Relaxed structures: I4/mcm Hf2Si(211) on P63/mmc Ru(0001)

2 cells of Hf2Si(211) on 14 of Ru(0001), with [1-1-1] along [11-20]; the film is strained by +4.0% and −2.0% in the plane and −0.6% along its normal. The learned potential PET-MAD placed the film on the substrate, for up to three pairs of terminations. DFT then relaxed up to 6 Å on each side of the interface, with the rest of the substrate held and the rest of the film rigid, and the same atoms of each slab alone.

The interface (40 Hf, 84 Ru and 20 Si atoms), relaxed in r2SCAN+rVV10:
144
Lattice="-5.3983 0 0 1.3496 -16.3628 0 0 0 38.4" pbc="T T F"
Ru -4.048 -14.806 7.366
Ru -1.349 -14.806 7.366
Ru -2.698 -12.468 7.366
Ru 0.001 -12.468 7.366
Ru -4.048 -10.131 7.366
Ru -1.349 -10.131 7.366
Ru -2.698 -7.793 7.366
Ru 0.001 -7.793 7.366
Ru -4.048 -5.455 7.366
Ru -1.349 -5.455 7.366
Ru -2.698 -3.118 7.366
Ru 0.001 -3.118 7.366
Ru -4.048 -0.78 7.366
Ru -1.349 -0.78 7.366
Ru -2.699 -15.583 9.419
Ru 0 -15.583 9.419
Ru -4.049 -13.246 9.419
Ru -1.349 -13.246 9.419
Ru -2.699 -10.908 9.419
Ru 0 -10.908 9.419
Ru -4.049 -8.571 9.419
Ru -1.349 -8.571 9.419
Ru -2.699 -6.233 9.419
Ru 0 -6.233 9.419
Ru -4.049 -3.896 9.419
Ru -1.349 -3.896 9.419
Ru -2.699 -1.558 9.419
Ru 0 -1.558 9.419
Ru -4.049 -14.806 11.57
Ru -1.35 -14.806 11.57
Ru -2.7 -12.468 11.57
Ru -0.001 -12.468 11.57
Ru -4.049 -10.13 11.57
Ru -1.35 -10.13 11.57
Ru -2.7 -7.793 11.57
Ru -0.001 -7.793 11.57
Ru -4.049 -5.455 11.57
Ru -1.35 -5.455 11.57
Ru -2.7 -3.118 11.57
Ru -0.001 -3.118 11.57
Ru -4.049 -0.78 11.57
Ru -1.35 -0.78 11.57
Ru -2.719 -15.574 13.691
Ru 0.006 -15.576 13.692
Ru -4.058 -13.264 13.693
Ru -1.35 -13.228 13.703
Ru -2.699 -10.887 13.719
Ru 0.002 -10.885 13.729
Ru -4.056 -8.563 13.721
Ru -1.369 -8.569 13.714
Ru -2.708 -6.232 13.728
Ru -0.014 -6.235 13.722
Ru -4.055 -3.891 13.718
Ru -1.353 -3.897 13.699
Ru -2.712 -1.567 13.698
Ru -0.004 -1.562 13.703
Ru -1.36 -14.834 15.737
Ru -2.749 -12.475 15.768
Ru 0.059 -12.454 15.786
Ru -0.03 -7.809 15.82
Ru -4.079 -5.462 15.828
Ru -1.364 -5.421 15.823
Ru -2.69 -3.134 15.815
Ru -0.01 -3.123 15.828
Ru -4.069 -0.753 15.771
Ru -1.365 -0.772 15.765
Ru -4.048 -14.82 15.883
Ru -1.345 -10.155 15.857
Ru -4.045 -10.109 15.88
Ru -2.718 -7.795 15.89
Ru -1.334 -13.237 17.682
Ru -2.765 -1.577 17.824
Ru -0.076 -15.601 17.92
Ru -1.353 -8.608 17.944
Ru -0.189 -6.292 17.901
Ru -4.021 -3.852 17.929
Ru 0.004 -1.504 17.875
Ru -2.63 -15.612 17.979
Ru -2.664 -11.032 17.967
Ru 0.083 -10.977 18.03
Ru -4.096 -8.429 18.019
Ru -2.73 -6.14 17.959
Ru -1.291 -3.844 18.041
Ru -4.059 -13.322 18.087
Si -3.695 -9.914 19.803
Si -1.493 -1.774 19.781
Hf -1.208 -13.647 20.095
Hf -4.609 -5.443 20.052
Hf -4.106 -15.622 20.219
Hf -2.162 -7.516 20.249
Hf -4.254 -2.206 20.289
Hf -1.049 -10.376 20.358
Hf -1.984 -4.358 20.625
Hf -3.951 -12.416 20.677
Si -1.447 -16.228 20.847
Si 0.52 -8.044 20.908
Si -2.713 -14.34 22.244
Si -0.688 -6.17 22.237
Hf -1.54 -1.746 22.445
Hf -3.584 -9.9 22.486
Hf -1.159 -12.018 22.792
Hf -4.524 -3.832 22.784
Hf -0.008 -14.82 22.882
Hf -3.387 -6.644 22.892
Hf -0.969 -8.747 23.218
Hf -4.318 -0.567 23.195
Si -3.878 -12.491 23.479
Si -1.848 -4.313 23.462
Si 0.348 -10.633 24.731
Si -3.026 -2.451 24.731
Hf -2.555 -14.377 24.984
Hf -0.531 -6.196 24.984
Hf -3.514 -8.3 25.295
Hf -1.49 -0.118 25.295
Hf -2.369 -11.111 25.427
Hf -0.345 -2.929 25.427
Hf 0.046 -13.213 25.74
Hf -3.328 -5.031 25.74
Si -0.831 -8.776 25.993
Si -4.205 -0.594 25.993
Si -4.032 -15.099 27.247
Si -2.008 -6.917 27.247
Hf 0.478 -10.665 27.544
Hf -2.896 -2.484 27.544
Hf -2.485 -12.767 27.85
Hf -0.46 -4.585 27.85
Hf -1.352 -15.58 27.962
Hf -4.726 -7.399 27.962
Hf -2.32 -9.514 28.258
Hf -0.296 -1.333 28.258
Si 0.2 -13.247 28.51
Si -3.174 -5.065 28.51
Si -0.997 -11.347 29.894
Si -4.37 -3.165 29.894
Hf -3.873 -15.143 30.006
Hf -1.848 -6.962 30.006
Hf 0.503 -9.04 30.349
Hf -2.871 -0.859 30.349
Hf -3.678 -11.874 30.404
Hf -1.653 -3.693 30.404
Hf -1.233 -13.983 30.674
Hf -4.606 -5.802 30.674
Si -2.266 -9.501 31.05
Si -0.242 -1.319 31.05

The strained slab of I4/mcm Hf2Si(211) alone (40 Hf and 20 Si atoms), relaxed in r2SCAN+rVV10:
60
Lattice="-5.3983 0 0 1.3496 -16.3628 0 0 0 25.6" pbc="T T F"
Si -3.638 -9.991 7.11
Si -1.613 -1.81 7.11
Hf -1.328 -13.628 7.497
Hf -4.702 -5.447 7.497
Hf 1.136 -15.741 7.725
Hf -2.238 -7.559 7.725
Hf -1.053 -10.41 7.828
Hf -4.426 -2.229 7.828
Hf -4.062 -12.497 8.157
Hf -2.037 -4.316 8.157
Si -1.556 -16.295 8.276
Si 0.468 -8.113 8.276
Si -2.767 -14.399 9.657
Si -0.742 -6.218 9.657
Hf -3.627 -9.959 9.902
Hf -1.603 -1.777 9.902
Hf -1.208 -12.075 10.219
Hf -4.582 -3.894 10.219
Hf -0.087 -14.863 10.304
Hf -3.461 -6.682 10.304
Hf -1.021 -8.797 10.619
Hf -4.395 -0.616 10.619
Si -3.929 -12.548 10.917
Si -1.904 -4.367 10.917
Si 0.289 -10.685 12.167
Si -3.085 -2.504 12.167
Hf -2.615 -14.43 12.419
Hf -0.591 -6.248 12.419
Hf -3.574 -8.352 12.731
Hf -1.55 -0.171 12.731
Hf -2.429 -11.163 12.863
Hf -0.405 -2.982 12.863
Hf -0.014 -13.265 13.176
Hf -3.388 -5.084 13.176
Si -0.891 -8.828 13.428
Si -4.265 -0.647 13.428
Si -4.092 -15.151 14.683
Si -2.068 -6.97 14.683
Hf 0.418 -10.718 14.979
Hf -2.956 -2.537 14.979
Hf -2.545 -12.82 15.285
Hf -0.52 -4.638 15.285
Hf -1.412 -15.633 15.398
Hf 0.612 -7.452 15.398
Hf -2.38 -9.567 15.693
Hf -0.356 -1.386 15.693
Si 0.14 -13.299 15.946
Si -3.234 -5.118 15.946
Si -1.056 -11.399 17.329
Si -4.43 -3.218 17.329
Hf -3.932 -15.196 17.441
Hf -1.908 -7.015 17.441
Hf -3.737 -11.927 17.84
Hf 0.443 -9.093 17.784
Hf -1.713 -3.745 17.84
Hf -2.931 -0.912 17.784
Hf -1.292 -14.036 18.109
Hf -4.666 -5.854 18.109
Si -2.326 -9.554 18.486
Si -0.302 -1.372 18.486
